Relaxed structures from a DFT study of P at the coincidence interface of Ir(111) with N-terminated TiN(111)

They can include metastable forms and reference structures, such as a clean host or a free molecule. Learned potentials proposed many of the starting structures, and made any amorphous part.

A periodic cell (Ir93N52PTi39), relaxed in r2SCAN with the first 42 atoms held:
185
Lattice="10.8748 0 0 -5.4374 9.4178 0 0.0246 1.0838 21.7513" pbc="T T T"
Ti 7.55 0.943 17.796
Ti -0.409 1.743 17.827
Ti 2.505 2.425 17.762
Ti 5.468 3.04 17.786
Ti 0.479 4.67 17.812
Ti 3.389 5.272 17.8
Ti 1.255 7.512 17.805
Ti 4.16 8.182 17.803
Ti -3.866 8.955 17.81
Ti -0.899 9.644 17.826
Ti 8.428 3.881 17.874
Ti 6.262 5.952 17.871
Ti -1.74 6.808 17.893
N 5.825 1.366 18.747
N 0.884 2.955 18.691
N 3.794 3.553 18.684
N -2.586 10.158 18.69
N 8.801 2.199 18.814
N 6.695 4.219 18.769
N -1.159 5.136 18.775
N 1.765 5.807 18.752
N 4.616 6.474 18.802
N -3.465 7.292 18.777
N -0.461 7.974 18.8
N 5.375 9.483 18.754
N 2.506 8.688 18.97
Ir 9.23 3.09 20.644
Ir 5.172 5.687 20.643
Ir -1.414 7.909 20.645
Ir 1.109 3.146 20.675
Ir 3.842 3.274 20.67
Ir 6.533 3.368 20.664
Ir -0.319 5.431 20.665
Ir 2.393 5.567 20.666
Ir 1.184 7.924 20.712
Ir 3.858 7.929 20.713
Ir 6.763 7.881 20.669
Ir 2.51 10.25 20.707
Ir 5.287 10.157 20.667
Ir -2.848 10.258 20.674
Ir -0.138 10.369 20.663
Ir 7.953 5.562 20.823
Ir -0.236 1.305 1.108
Ir 2.485 1.335 1.094
Ir 7.886 1.315 1.103
Ir 5.182 1.364 1.103
Ir -1.607 3.64 1.144
Ir 1.103 3.656 1.104
Ir 3.82 3.702 1.108
Ir 6.521 3.716 1.142
Ir -0.208 6.021 1.099
Ir 2.48 6.026 1.133
Ir -2.9 6.061 1.141
Ir 5.215 6.073 1.102
Ir -4.266 8.396 1.106
Ir -1.565 8.405 1.107
Ir 1.119 8.404 1.128
Ir 3.861 8.39 1.13
Ir 1.117 0.548 3.323
Ir 3.828 0.538 3.311
Ir 6.562 0.544 3.314
Ir 9.278 0.539 3.321
Ir -0.251 2.896 3.324
Ir 2.464 2.9 3.321
Ir 5.205 2.89 3.328
Ir 7.917 2.89 3.33
Ir 1.117 5.26 3.308
Ir 3.851 5.27 3.319
Ir 6.574 5.251 3.327
Ir -2.951 7.609 3.343
Ir -0.226 7.615 3.338
Ir 2.493 7.614 3.32
Ir 5.216 7.614 3.31
Ir -1.595 5.247 3.354
Ir 3.834 2.076 5.482
Ir 2.465 4.494 5.484
Ir 5.214 4.463 5.503
Ir -1.593 6.822 5.545
Ir 1.118 6.835 5.538
Ir 6.573 6.805 5.544
Ir -0.257 9.171 5.541
Ir 1.115 2.112 5.552
Ir 6.546 2.107 5.552
Ir 9.276 2.104 5.556
Ir -0.228 4.466 5.551
Ir 7.929 4.461 5.568
Ir 3.852 6.821 5.553
Ir -2.977 9.175 5.565
Ir 2.475 9.179 5.553
Ir 5.192 9.172 5.551
Ir 3.763 3.617 7.564
Ir 5.123 1.309 7.741
Ir 2.473 6.093 7.728
Ir -0.264 1.33 7.773
Ir 2.418 1.329 7.779
Ir 7.898 1.299 7.779
Ir 6.573 3.6 7.772
Ir -1.573 3.655 7.781
Ir 1.158 3.731 7.755
Ir -2.927 5.995 7.777
Ir 5.163 6.004 7.752
Ir -0.223 6.062 7.775
Ir -4.375 8.334 7.789
Ir -1.659 8.394 7.788
Ir 1.096 8.427 7.771
Ir 3.835 8.404 7.772
P 4.787 4.332 9.391
Ir 6.36 0.726 9.928
Ir 0.06 2.912 9.942
Ir -1.448 5.197 9.941
Ir 1.266 5.42 9.922
Ir -3.038 7.519 9.947
Ir -0.285 7.703 9.94
Ir 2.484 7.899 9.941
Ir 3.601 0.593 9.958
Ir 8.199 2.675 9.955
Ir 6.762 5.055 10.011
Ir 5.087 7.376 9.968
Ir -4.631 9.79 9.956
Ir 2.951 3.304 10.066
N 5.92 1.418 11.775
N 8.764 2.162 11.795
N 0.801 2.878 11.817
N 4.643 6.562 11.793
N 2.571 8.685 11.769
N 5.451 9.468 11.775
N 2.99 0.701 11.862
N 3.766 3.641 11.873
N 6.683 4.405 11.908
N -1.27 5.093 11.919
N 1.662 5.766 11.856
N -3.305 7.296 11.915
N -0.371 7.936 11.908
Ti 4.255 1.92 12.675
Ti 7.116 2.688 12.732
Ti 2.076 4.07 12.74
Ti 2.944 7.005 12.728
Ti 1.28 1.187 12.756
Ti -0.861 3.364 12.77
Ti 4.99 4.891 12.802
Ti 7.93 5.594 12.803
Ti 0.021 6.243 12.808
Ti 5.861 7.774 12.778
Ti -2.018 8.451 12.806
Ti 0.911 9.165 12.771
Ti 3.784 9.914 12.806
N 7.542 0.96 14.088
N -0.418 1.705 14.09
N 2.508 2.417 14.098
N 5.452 3.128 14.092
N 8.371 3.868 14.132
N 0.417 4.593 14.126
N 3.364 5.327 14.097
N 6.286 6.059 14.135
N 1.279 7.489 14.114
N 4.197 8.219 14.087
N -3.76 8.947 14.124
N -0.816 9.66 14.109
N -1.664 6.767 14.162
Ti 5.874 1.414 15.273
Ti 8.759 2.163 15.307
Ti 0.81 2.909 15.273
Ti 3.787 3.622 15.266
Ti 6.702 4.335 15.323
Ti -1.255 5.087 15.338
Ti 1.731 5.81 15.294
Ti 4.621 6.558 15.307
Ti -3.358 7.261 15.332
Ti -0.381 7.956 15.335
Ti 2.534 8.687 15.301
Ti 5.412 9.453 15.298
Ti -2.504 10.148 15.274
N 4.187 1.919 16.445
N 2.111 4.111 16.449
N 1.248 1.218 16.456
N 7.12 2.639 16.496
N -0.835 3.39 16.49
N 5.029 4.821 16.477
N 7.947 5.556 16.534
N 0.02 6.293 16.503
N 2.937 7.009 16.51
N 5.839 7.738 16.503
N -2.09 8.455 16.49
N 0.851 9.17 16.508
N 3.761 9.903 16.512

A slab (Ir93N52PTi39), relaxed in r2SCAN with the first 42 atoms held:
185
Lattice="10.8748 0 0 -5.4374 9.4178 0 0 0 32.82" pbc="T T F"
Ti 7.55 0.943 12.436
Ti 2.505 2.425 12.401
Ti 5.468 3.04 12.425
Ti 3.389 5.272 12.439
Ti 1.255 7.512 12.445
Ti 4.16 8.182 12.442
Ti -3.866 8.955 12.449
Ti 4.538 0.226 12.466
Ti -0.409 1.743 12.467
Ti 8.428 3.881 12.514
Ti 0.479 4.67 12.451
Ti 6.262 5.952 12.511
Ti -1.74 6.808 12.533
N 2.851 0.74 13.329
N 0.884 2.955 13.33
N 3.794 3.553 13.324
N 10.812 0.065 13.394
N 5.825 1.366 13.387
N 6.695 4.219 13.409
N -1.159 5.136 13.415
N 1.765 5.807 13.392
N 4.616 6.474 13.442
N -3.465 7.292 13.416
N -0.461 7.974 13.44
N 8.801 2.199 13.454
N 2.506 8.688 13.609
Ir -0.15 0.739 15.307
Ir 2.589 0.84 15.314
Ir 7.947 0.832 15.347
Ir 5.299 0.951 15.302
Ir -1.645 3.09 15.284
Ir 1.109 3.146 15.314
Ir 3.842 3.274 15.309
Ir 6.533 3.368 15.304
Ir -0.319 5.431 15.304
Ir 2.393 5.567 15.305
Ir 5.172 5.687 15.282
Ir -4.112 7.881 15.308
Ir -1.414 7.909 15.284
Ir 1.184 7.924 15.351
Ir 3.858 7.929 15.352
Ir -2.922 5.562 15.462
P 6.284 6.037 5.57
N 6.648 4.549 6.412
N 4.808 6.459 6.41
N -3.496 7.098 6.419
N 2.916 0.677 6.481
N 5.869 1.464 6.482
N 8.749 2.204 6.489
N 0.831 2.901 6.489
N 3.778 3.614 6.542
N 1.712 5.81 6.484
N -0.444 7.963 6.49
N 2.521 8.672 6.482
N 5.424 9.411 6.549
N -1.258 5.087 6.559
Ti 4.173 1.885 7.25
Ti 7.084 2.692 7.215
Ti 2.971 7 7.212
Ti -2.108 8.417 7.225
Ti 0.836 9.168 7.244
Ti 9.163 0.514 7.263
Ti 1.256 1.226 7.259
Ti -0.832 3.372 7.276
Ti 2.079 4.098 7.258
Ti 0.045 6.286 7.273
Ti 4.928 4.738 7.489
Ti -2.799 5.521 7.51
Ti 5.822 7.861 7.494
N 4.59 0.232 8.726
N 7.53 0.967 8.733
N 5.461 3.14 8.742
N 3.364 5.323 8.739
N 1.257 7.482 8.733
N 4.178 8.191 8.745
N -0.43 1.707 8.762
N 2.499 2.395 8.755
N 8.35 3.873 8.763
N 0.43 4.594 8.768
N -1.692 6.768 8.767
N -3.764 8.908 8.753
N 6.281 6.027 8.865
Ti 10.824 0.046 9.944
Ti 2.898 0.685 9.879
Ti 5.835 1.41 9.882
Ti 8.747 2.195 9.92
Ti 0.819 2.912 9.889
Ti 3.765 3.59 9.919
Ti 1.739 5.799 9.898
Ti -0.399 7.927 9.916
Ti 2.525 8.695 9.902
Ti 6.697 4.345 9.978
Ti -1.221 5.085 9.976
Ti 4.625 6.529 9.975
Ti -3.371 7.228 9.99
N 9.183 0.483 11.139
N 1.24 1.215 11.087
N 4.183 1.903 11.076
N 7.114 2.622 11.122
N -0.836 3.382 11.122
N 2.098 4.107 11.084
N 5.017 4.81 11.126
N 0.021 6.298 11.13
N 2.923 7.014 11.134
N 5.832 7.74 11.143
N -2.091 8.45 11.116
N 0.843 9.166 11.119
N -2.918 5.55 11.177
Ir 1.195 0.068 17.504
Ir 3.902 0.079 17.517
Ir 6.591 0.083 17.528
Ir 9.327 0.065 17.526
Ir -0.204 2.394 17.505
Ir 2.516 2.421 17.495
Ir 7.919 2.411 17.496
Ir 5.213 2.457 17.502
Ir -1.57 4.728 17.542
Ir 1.135 4.745 17.505
Ir 3.849 4.791 17.509
Ir 6.552 4.806 17.538
Ir -2.876 7.149 17.546
Ir -0.175 7.114 17.513
Ir 2.506 7.118 17.53
Ir 5.238 7.163 17.499
Ir 1.156 1.637 19.725
Ir 3.873 1.646 19.742
Ir 6.591 1.646 19.716
Ir 9.309 1.633 19.722
Ir -0.21 3.987 19.728
Ir 2.51 3.988 19.735
Ir 5.235 3.997 19.744
Ir 7.948 3.989 19.731
Ir -1.568 6.343 19.748
Ir 1.158 6.339 19.734
Ir 6.588 6.346 19.732
Ir 3.871 6.351 19.733
Ir -2.92 8.693 19.741
Ir -0.189 8.708 19.742
Ir 2.519 8.699 19.721
Ir 5.239 8.7 19.714
Ir -4.277 7.921 21.947
Ir -0.209 0.853 21.95
Ir 2.512 0.861 21.963
Ir 5.243 0.852 21.958
Ir 7.955 0.852 21.954
Ir -1.569 3.203 21.956
Ir 1.163 3.205 21.956
Ir 3.874 3.2 21.972
Ir 6.58 3.211 21.953
Ir -0.2 5.549 21.962
Ir -2.922 5.56 21.962
Ir 2.514 5.569 21.967
Ir 5.235 5.563 21.972
Ir -1.564 7.911 21.976
Ir 1.165 7.92 21.963
Ir 3.878 7.908 21.953
Ir 1.133 0.065 24.147
Ir 3.891 0.069 24.145
Ir 1.174 4.785 24.148
Ir -2.926 7.131 24.139
Ir -0.192 7.141 24.143
Ir 6.608 0.077 24.161
Ir 9.313 0.073 24.175
Ir -0.237 2.404 24.188
Ir 2.531 2.431 24.16
Ir 7.952 2.42 24.18
Ir 5.228 2.466 24.197
Ir -1.579 4.758 24.152
Ir 3.879 4.781 24.199
Ir 6.541 4.772 24.197
Ir 2.55 7.107 24.193
Ir 5.207 7.093 24.191
Ir 1.174 1.6 26.299
Ir 3.845 1.605 26.306
Ir 6.617 1.667 26.286
Ir 2.385 3.916 26.294
Ir -0.227 4.027 26.299
Ir 7.923 3.959 26.29
Ir -1.55 6.345 26.325
Ir 1.113 6.337 26.303
Ir 6.707 6.416 26.292
Ir -2.915 8.711 26.327
Ir -0.168 8.719 26.328
Ir 2.554 8.706 26.285
Ir 5.191 8.694 26.289

A slab (Ir93N52PTi39), relaxed in r2SCAN with the first 42 atoms held:
185
Lattice="10.8748 0 0 -5.4374 9.4178 0 0 0 32.82" pbc="T T F"
Ti 7.55 0.943 12.436
Ti 2.505 2.425 12.401
Ti 5.468 3.04 12.425
Ti 3.389 5.272 12.439
Ti 1.255 7.512 12.445
Ti 4.16 8.182 12.442
Ti -3.866 8.955 12.449
Ti 4.538 0.226 12.466
Ti -0.409 1.743 12.467
Ti 8.428 3.881 12.514
Ti 0.479 4.67 12.451
Ti 6.262 5.952 12.511
Ti -1.74 6.808 12.533
N 2.851 0.74 13.329
N 0.884 2.955 13.33
N 3.794 3.553 13.324
N 10.812 0.065 13.394
N 5.825 1.366 13.387
N 6.695 4.219 13.409
N -1.159 5.136 13.415
N 1.765 5.807 13.392
N 4.616 6.474 13.442
N -3.465 7.292 13.416
N -0.461 7.974 13.44
N 8.801 2.199 13.454
N 2.506 8.688 13.609
Ir -0.15 0.739 15.307
Ir 2.589 0.84 15.314
Ir 7.947 0.832 15.347
Ir 5.299 0.951 15.302
Ir -1.645 3.09 15.284
Ir 1.109 3.146 15.314
Ir 3.842 3.274 15.309
Ir 6.533 3.368 15.304
Ir -0.319 5.431 15.304
Ir 2.393 5.567 15.305
Ir 5.172 5.687 15.282
Ir -4.112 7.881 15.308
Ir -1.414 7.909 15.284
Ir 1.184 7.924 15.351
Ir 3.858 7.929 15.352
Ir -2.922 5.562 15.462
P -2.089 8.433 5.494
N 2.98 0.501 6.412
N -3.189 7.381 6.422
N -0.626 8.016 6.422
N 5.849 1.433 6.493
N 8.783 2.17 6.501
N 0.848 2.858 6.489
N 3.776 3.586 6.487
N 6.721 4.367 6.499
N -1.255 5.077 6.502
N 1.648 5.799 6.493
N 4.63 6.531 6.497
N 2.474 8.692 6.492
N -5.429 9.403 6.493
Ti 1.252 1.181 7.241
Ti 4.19 1.911 7.233
Ti 2.095 4.091 7.236
Ti 5.028 4.828 7.25
Ti 2.93 7 7.245
Ti 9.181 0.478 7.261
Ti 7.114 2.663 7.265
Ti -0.832 3.358 7.264
Ti -2.906 5.548 7.267
Ti -0.005 6.256 7.264
Ti 5.864 7.739 7.257
Ti 0.819 9.176 7.25
Ti -2.09 8.432 7.864
N 7.537 0.954 8.746
N -0.414 1.695 8.742
N 2.519 2.381 8.731
N 5.446 3.136 8.745
N 0.418 4.59 8.744
N 3.351 5.304 8.738
N 1.23 7.487 8.745
N 4.178 8.201 8.743
N 4.618 0.242 8.8
N 8.362 3.866 8.761
N 6.3 6.045 8.758
N -1.674 6.732 8.823
N -3.794 8.929 8.805
Ti 0.017 0.011 9.901
Ti 5.829 1.375 9.907
Ti 8.752 2.164 9.917
Ti 0.798 2.934 9.875
Ti 3.783 3.627 9.867
Ti 6.687 4.31 9.909
Ti -1.268 5.113 9.94
Ti 1.718 5.804 9.897
Ti 4.607 6.533 9.918
Ti 2.539 8.686 9.901
Ti 2.899 0.769 9.962
Ti -3.398 7.198 10.012
Ti -0.358 7.934 10.002
N 9.175 0.479 11.128
N 1.222 1.228 11.099
N 4.19 1.934 11.093
N 7.133 2.644 11.116
N -0.834 3.366 11.107
N 2.101 4.111 11.067
N 5.024 4.816 11.097
N 0.027 6.274 11.146
N 2.935 7.005 11.125
N 5.816 7.727 11.142
N -2.933 5.531 11.175
N -2.102 8.444 11.15
N 0.861 9.171 11.15
Ir 1.197 0.067 17.503
Ir 3.902 0.078 17.517
Ir 6.592 0.082 17.528
Ir 9.327 0.064 17.527
Ir -0.203 2.393 17.505
Ir 2.517 2.42 17.496
Ir 7.92 2.41 17.496
Ir 5.214 2.455 17.503
Ir -1.569 4.726 17.541
Ir 1.136 4.745 17.503
Ir 3.849 4.789 17.509
Ir 6.553 4.806 17.538
Ir -2.875 7.148 17.547
Ir -0.174 7.113 17.513
Ir 2.507 7.117 17.53
Ir 5.238 7.162 17.498
Ir 1.158 1.635 19.725
Ir 3.875 1.645 19.742
Ir 6.593 1.645 19.716
Ir 9.311 1.632 19.723
Ir -0.208 3.985 19.727
Ir 2.512 3.986 19.735
Ir 5.236 3.996 19.745
Ir 7.95 3.987 19.731
Ir -1.566 6.342 19.748
Ir 1.16 6.337 19.734
Ir 3.872 6.349 19.733
Ir 6.59 6.344 19.732
Ir -2.918 8.691 19.741
Ir -0.187 8.706 19.741
Ir 2.52 8.697 19.721
Ir 5.241 8.699 19.714
Ir -4.275 7.919 21.947
Ir -0.207 0.851 21.95
Ir 2.514 0.859 21.963
Ir 5.245 0.85 21.958
Ir 7.957 0.85 21.953
Ir -1.567 3.201 21.956
Ir 1.165 3.203 21.955
Ir 3.876 3.198 21.972
Ir 6.582 3.209 21.953
Ir -0.198 5.547 21.962
Ir -2.92 5.558 21.962
Ir 2.516 5.566 21.966
Ir 5.238 5.561 21.972
Ir -1.561 7.909 21.976
Ir 1.167 7.918 21.963
Ir 3.88 7.906 21.953
Ir 1.135 0.063 24.146
Ir 3.894 0.067 24.145
Ir 1.177 4.782 24.147
Ir -2.924 7.128 24.139
Ir -0.189 7.138 24.143
Ir 6.611 0.075 24.16
Ir 9.315 0.07 24.175
Ir -0.235 2.402 24.189
Ir 2.534 2.429 24.16
Ir 7.955 2.418 24.179
Ir 5.231 2.464 24.197
Ir -1.577 4.756 24.152
Ir 3.882 4.779 24.199
Ir 6.543 4.77 24.197
Ir 2.553 7.105 24.192
Ir 5.209 7.091 24.191
Ir 1.178 1.598 26.299
Ir 3.848 1.602 26.306
Ir 6.62 1.666 26.286
Ir 2.388 3.914 26.294
Ir -0.224 4.026 26.299
Ir 7.927 3.956 26.289
Ir -1.547 6.343 26.324
Ir 1.116 6.335 26.303
Ir 6.71 6.414 26.293
Ir -2.912 8.709 26.327
Ir -0.165 8.717 26.328
Ir 2.557 8.704 26.285
Ir 5.194 8.693 26.289

A slab (Ir92N52PTi39), relaxed in r2SCAN with the first 42 atoms held:
184
Lattice="10.8748 0 0 -5.4374 9.4178 0 0 0 32.82" pbc="T T F"
Ti 7.55 0.943 12.436
Ti 2.505 2.425 12.401
Ti 5.468 3.04 12.425
Ti 3.389 5.272 12.439
Ti 1.255 7.512 12.445
Ti 4.16 8.182 12.442
Ti -3.866 8.955 12.449
Ti 4.538 0.226 12.466
Ti -0.409 1.743 12.467
Ti 8.428 3.881 12.514
Ti 0.479 4.67 12.451
Ti 6.262 5.952 12.511
Ti -1.74 6.808 12.533
N 2.851 0.74 13.329
N 0.884 2.955 13.33
N 3.794 3.553 13.324
N 10.812 0.065 13.394
N 5.825 1.366 13.387
N 6.695 4.219 13.409
N -1.159 5.136 13.415
N 1.765 5.807 13.392
N 4.616 6.474 13.442
N -3.465 7.292 13.416
N -0.461 7.974 13.44
N 8.801 2.199 13.454
N 2.506 8.688 13.609
Ir -0.15 0.739 15.307
Ir 2.589 0.84 15.314
Ir 7.947 0.832 15.347
Ir 5.299 0.951 15.302
Ir -1.645 3.09 15.284
Ir 1.109 3.146 15.314
Ir 3.842 3.274 15.309
Ir 6.533 3.368 15.304
Ir -0.319 5.431 15.304
Ir 2.393 5.567 15.305
Ir 5.172 5.687 15.282
Ir -4.112 7.881 15.308
Ir -1.414 7.909 15.284
Ir 1.184 7.924 15.351
Ir 3.858 7.929 15.352
Ir -2.922 5.562 15.462
N 2.925 0.716 6.504
N 5.857 1.443 6.509
N 8.78 2.174 6.516
N 0.831 2.898 6.504
N 3.767 3.619 6.501
N 6.696 4.344 6.516
N -1.258 5.071 6.519
N 1.671 5.795 6.51
N 4.605 6.518 6.514
N -3.348 7.238 6.519
N -0.422 7.961 6.517
N 2.508 8.69 6.512
N 5.434 9.414 6.512
Ti 1.253 1.207 7.239
Ti 4.18 1.926 7.234
Ti 2.092 4.101 7.236
Ti 5.021 4.828 7.249
Ti 2.931 7 7.25
Ti 9.198 0.483 7.252
Ti 7.103 2.654 7.256
Ti -0.842 3.379 7.256
Ti -2.929 5.551 7.268
Ti 0 6.27 7.261
Ti 5.859 7.729 7.259
Ti -2.092 8.445 7.256
Ti 0.834 9.168 7.252
N 4.594 0.233 8.787
N 7.529 0.962 8.792
N -0.42 1.693 8.787
N 2.507 2.411 8.778
N 5.444 3.137 8.788
N 8.366 3.868 8.808
N 0.41 4.591 8.793
N 3.35 5.306 8.783
N 6.28 6.03 8.807
N -1.682 6.755 8.812
N 1.252 7.483 8.794
N 4.181 8.206 8.792
N -3.767 8.924 8.794
Ti 10.838 0.026 9.908
Ti 2.919 0.706 9.874
Ti 5.848 1.399 9.902
Ti 8.749 2.167 9.927
Ti 0.819 2.911 9.877
Ti 3.782 3.62 9.865
Ti 6.695 4.334 9.919
Ti -1.253 5.077 9.928
Ti 1.711 5.805 9.905
Ti 4.615 6.544 9.922
Ti -3.357 7.245 9.926
Ti -0.401 7.939 9.932
Ti 2.51 8.685 9.914
N 9.194 0.479 11.139
N 1.239 1.211 11.084
N 4.182 1.914 11.078
N 7.115 2.635 11.124
N -0.84 3.385 11.119
N 2.101 4.109 11.08
N 5.026 4.822 11.108
N 0.012 6.288 11.13
N 2.932 7.006 11.136
N 5.836 7.729 11.127
N -2.102 8.445 11.119
N 0.84 9.166 11.138
N -2.93 5.551 11.16
Ir 1.195 0.066 17.502
Ir 3.9 0.077 17.517
Ir 6.59 0.082 17.527
Ir 9.327 0.066 17.527
Ir -0.203 2.394 17.504
Ir 2.516 2.42 17.495
Ir 7.919 2.41 17.499
Ir 5.212 2.455 17.501
Ir -1.572 4.727 17.541
Ir 1.134 4.745 17.503
Ir 3.847 4.789 17.509
Ir 6.555 4.807 17.539
Ir -0.177 7.114 17.513
Ir 2.506 7.116 17.53
Ir 5.24 7.163 17.502
Ir -2.873 7.149 17.555
Ir 1.157 1.641 19.727
Ir 3.874 1.648 19.74
Ir 6.592 1.644 19.715
Ir 9.31 1.633 19.723
Ir -0.207 3.984 19.729
Ir 2.511 3.987 19.741
Ir 5.234 3.995 19.741
Ir 7.947 3.985 19.731
Ir 1.16 6.338 19.732
Ir 6.58 6.34 19.744
Ir 3.87 6.351 19.731
Ir -2.921 8.697 19.743
Ir -0.191 8.705 19.738
Ir 2.519 8.699 19.719
Ir 5.236 8.7 19.713
Ir -1.564 6.339 19.752
Ir 2.515 0.849 21.949
Ir -0.209 5.556 21.949
Ir 5.239 0.849 21.952
Ir -0.207 0.854 21.951
Ir 7.956 0.852 21.953
Ir -1.566 3.203 21.957
Ir 1.16 3.204 21.96
Ir 3.869 3.194 21.973
Ir 6.582 3.209 21.954
Ir -2.918 5.56 21.964
Ir 2.506 5.567 21.966
Ir 5.24 5.566 21.967
Ir -4.276 7.925 21.95
Ir -1.558 7.914 21.99
Ir 1.161 7.918 21.957
Ir 3.877 7.91 21.954
Ir 1.139 0.074 24.146
Ir 3.882 0.081 24.146
Ir 6.612 0.078 24.147
Ir -1.572 4.758 24.15
Ir 3.903 4.793 24.147
Ir -2.927 7.13 24.142
Ir -0.186 7.126 24.143
Ir 9.318 0.072 24.172
Ir -0.221 2.412 24.2
Ir 7.955 2.423 24.176
Ir 2.537 2.458 24.193
Ir 5.232 2.466 24.193
Ir 1.196 4.777 24.177
Ir 6.548 4.775 24.19
Ir 2.555 7.109 24.189
Ir 5.213 7.097 24.184
Ir 3.919 1.516 26.324
Ir 1.178 1.56 26.313
Ir 6.633 1.671 26.284
P 2.092 3.757 26.267
Ir 7.896 3.947 26.294
Ir -0.264 4.046 26.309
Ir -1.569 6.327 26.326
Ir 1.077 6.434 26.32
Ir 6.693 6.405 26.288
Ir -2.939 8.701 26.329
Ir -0.168 8.715 26.327
Ir 2.57 8.713 26.283
Ir 5.17 8.677 26.294

A slab (Ir92N52PTi39), relaxed in r2SCAN with the first 42 atoms held:
184
Lattice="10.8748 0 0 -5.4374 9.4178 0 0 0 32.82" pbc="T T F"
Ti 7.55 0.943 12.436
Ti 2.505 2.425 12.401
Ti 5.468 3.04 12.425
Ti 3.389 5.272 12.439
Ti 1.255 7.512 12.445
Ti 4.16 8.182 12.442
Ti -3.866 8.955 12.449
Ti 4.538 0.226 12.466
Ti -0.409 1.743 12.467
Ti 8.428 3.881 12.514
Ti 0.479 4.67 12.451
Ti 6.262 5.952 12.511
Ti -1.74 6.808 12.533
N 2.851 0.74 13.329
N 0.884 2.955 13.33
N 3.794 3.553 13.324
N 10.812 0.065 13.394
N 5.825 1.366 13.387
N 6.695 4.219 13.409
N -1.159 5.136 13.415
N 1.765 5.807 13.392
N 4.616 6.474 13.442
N -3.465 7.292 13.416
N -0.461 7.974 13.44
N 8.801 2.199 13.454
N 2.506 8.688 13.609
Ir -0.15 0.739 15.307
Ir 2.589 0.84 15.314
Ir 7.947 0.832 15.347
Ir 5.299 0.951 15.302
Ir -1.645 3.09 15.284
Ir 1.109 3.146 15.314
Ir 3.842 3.274 15.309
Ir 6.533 3.368 15.304
Ir -0.319 5.431 15.304
Ir 2.393 5.567 15.305
Ir 5.172 5.687 15.282
Ir -4.112 7.881 15.308
Ir -1.414 7.909 15.284
Ir 1.184 7.924 15.351
Ir 3.858 7.929 15.352
Ir -2.922 5.562 15.462
N 2.925 0.715 6.504
N 5.857 1.442 6.509
N 8.781 2.174 6.515
N 0.831 2.898 6.504
N 3.768 3.619 6.5
N 6.696 4.344 6.516
N -1.258 5.071 6.52
N 1.671 5.795 6.511
N 4.605 6.518 6.514
N -3.348 7.238 6.519
N -0.422 7.961 6.517
N 2.509 8.69 6.513
N 5.435 9.414 6.511
Ti 1.253 1.207 7.239
Ti 4.18 1.926 7.234
Ti 2.093 4.101 7.236
Ti 5.021 4.828 7.249
Ti 9.198 0.483 7.252
Ti 7.104 2.654 7.256
Ti -0.841 3.379 7.256
Ti -2.929 5.551 7.268
Ti 0.001 6.27 7.261
Ti 2.932 7 7.25
Ti 5.859 7.729 7.259
Ti -2.091 8.445 7.256
Ti 0.834 9.168 7.252
N 4.594 0.233 8.786
N 7.529 0.962 8.792
N -0.42 1.693 8.787
N 2.508 2.411 8.777
N 5.444 3.137 8.788
N 8.366 3.868 8.808
N 0.41 4.591 8.793
N 3.35 5.306 8.782
N 6.281 6.03 8.806
N -1.681 6.755 8.811
N 1.252 7.483 8.793
N 4.181 8.205 8.791
N -3.767 8.924 8.794
Ti 10.839 0.026 9.909
Ti 2.92 0.706 9.873
Ti 5.849 1.399 9.902
Ti 8.75 2.167 9.926
Ti 0.819 2.91 9.878
Ti 3.782 3.621 9.864
Ti 6.695 4.334 9.918
Ti -1.252 5.077 9.928
Ti 1.711 5.805 9.905
Ti 4.616 6.545 9.922
Ti -3.356 7.244 9.926
Ti -0.401 7.939 9.932
Ti 2.511 8.686 9.914
N 9.194 0.479 11.139
N 1.24 1.211 11.084
N 4.182 1.914 11.078
N 7.116 2.635 11.123
N -0.839 3.385 11.118
N 2.102 4.109 11.08
N 5.026 4.821 11.108
N 0.013 6.287 11.13
N 2.932 7.006 11.136
N 5.836 7.729 11.127
N -2.101 8.446 11.119
N 0.84 9.166 11.138
N -2.929 5.551 11.16
Ir 1.197 0.065 17.502
Ir 3.901 0.078 17.515
Ir 6.584 0.08 17.543
Ir 9.324 0.063 17.528
Ir -0.205 2.393 17.502
Ir 2.515 2.421 17.493
Ir 7.918 2.408 17.498
Ir 5.211 2.454 17.504
Ir -1.572 4.726 17.541
Ir 1.135 4.744 17.503
Ir 3.849 4.791 17.505
Ir 6.552 4.807 17.538
Ir -2.875 7.147 17.547
Ir -0.176 7.114 17.515
Ir 2.507 7.118 17.532
Ir 5.239 7.162 17.499
Ir 1.155 1.637 19.722
Ir 3.87 1.647 19.741
Ir 9.308 1.633 19.717
Ir 6.585 1.651 19.714
Ir -0.209 3.985 19.725
Ir 2.512 3.987 19.734
Ir 5.234 4 19.744
Ir 7.948 3.99 19.734
Ir 1.16 6.335 19.73
Ir 3.878 6.349 19.735
Ir 6.592 6.346 19.739
Ir -2.925 8.69 19.742
Ir -0.197 8.702 19.749
Ir 2.526 8.691 19.729
Ir 5.244 8.7 19.71
Ir -1.571 6.335 19.751
Ir -0.209 0.856 21.942
Ir 7.942 0.853 21.945
Ir 1.167 3.206 21.95
Ir 6.579 3.202 21.947
Ir 3.873 7.917 21.944
Ir 2.509 0.857 21.956
Ir 5.228 0.854 21.968
Ir -1.573 3.202 21.957
Ir 3.879 3.204 21.97
Ir -2.922 5.558 21.975
Ir -0.198 5.55 21.96
Ir 2.52 5.569 21.959
Ir 5.244 5.564 21.984
Ir -4.275 7.916 21.964
Ir -1.553 7.912 21.957
Ir 1.162 7.915 21.964
Ir 3.864 0.042 24.138
Ir 6.579 0.073 24.144
Ir 9.293 0.094 24.145
Ir -1.567 4.757 24.146
Ir 1.188 4.79 24.147
Ir -0.198 7.131 24.141
Ir 1.122 0.048 24.169
Ir -0.227 2.416 24.17
Ir 2.538 2.429 24.152
Ir 7.943 2.402 24.159
Ir 5.228 2.472 24.204
Ir 3.887 4.793 24.19
Ir -2.964 7.104 24.205
Ir 2.551 7.118 24.18
Ir 5.189 7.142 24.171
Ir 6.534 4.799 24.251
Ir 1.176 1.619 26.299
Ir 3.836 1.574 26.302
Ir 6.621 1.631 26.279
Ir 8.076 3.812 26.316
Ir 2.445 3.926 26.279
Ir -0.162 4.011 26.302
P 7.112 5.947 26.299
Ir -1.468 6.345 26.335
Ir 1.201 6.342 26.303
Ir -2.932 8.741 26.325
Ir -0.207 8.697 26.325
Ir 2.534 8.72 26.279
Ir 5.091 8.862 26.271
